Relaxed surfaces of Ca2LaAu3 (Cmmm)

Miller indices refer to the conventional cell with roughly a = 5.2 Å, b = 15.7 Å, c = 3.7 Å. A slab's termination, or an adsorbate's site, needn't be the most stable one. Unless it was free, the lattice is the bulk crystal's, which may come from another functional.

A (010) slab (3 Au, 2 Ca and 1 La atoms), relaxed in RPBE:
6
Lattice="3.7371 0 0 0 5.3016 0 0 0 21.0535" pbc="T T F"
Ca 0 0 7.857
Au 1.869 2.651 8.002
Au 1.869 0 10.527
La 0 2.651 10.527
Au 1.869 2.651 13.051
Ca 0 0 13.197

A (010) slab with N added as an adsorbate (6 Au, 4 Ca, 2 La and 1 N atoms), relaxed in RPBE with the first 8 atoms held:
13
Lattice="3.7371 5.3016 0 -3.7371 5.3016 0 0 0 21.0535" pbc="T T F"
Ca 0 0 6.607
Ca 0 5.302 6.607
Au -1.869 2.651 6.752
Au 1.869 2.651 6.752
La 0 2.651 9.277
Au -1.869 5.302 9.277
Au 1.869 5.302 9.277
La 0 7.952 9.277
N 0.012 2.651 11.614
Ca 0.016 0.371 11.98
Ca 0.016 4.93 11.98
Au -1.387 7.952 11.975
Au 1.413 7.952 11.966

A (010) slab with N added as an adsorbate (6 Au, 4 Ca, 2 La and 1 N atoms), relaxed in RPBE with the first 8 atoms held:
13
Lattice="3.7371 5.3016 0 -3.7371 5.3016 0 0 0 21.0535" pbc="T T F"
Ca 0 0 6.607
Ca 0 5.302 6.607
Au -1.869 2.651 6.752
Au 1.869 2.651 6.752
La 0 2.651 9.277
Au -1.869 5.302 9.277
Au 1.869 5.302 9.277
La 0 7.952 9.277
N 1.869 7.09 10.677
Au 1.869 3.188 11.816
Ca -0.119 0.643 12.018
Ca 0.119 5.945 12.018
Au -1.869 3.747 12.073

A (010) slab (6 Au, 4 Ca and 2 La atoms), relaxed in RPBE with the first 8 atoms held:
12
Lattice="3.7371 5.3016 0 -3.7371 5.3016 0 0 0 21.0535" pbc="T T F"
Ca 0 0 6.607
Ca 0 5.302 6.607
Au -1.869 2.651 6.752
Au 1.869 2.651 6.752
La 0 2.651 9.277
Au -1.869 5.302 9.277
Au 1.869 5.302 9.277
La 0 7.952 9.277
Au -1.843 7.952 11.773
Au 1.843 7.952 11.773
Ca 0 0.01 11.946
Ca 0 5.295 11.948
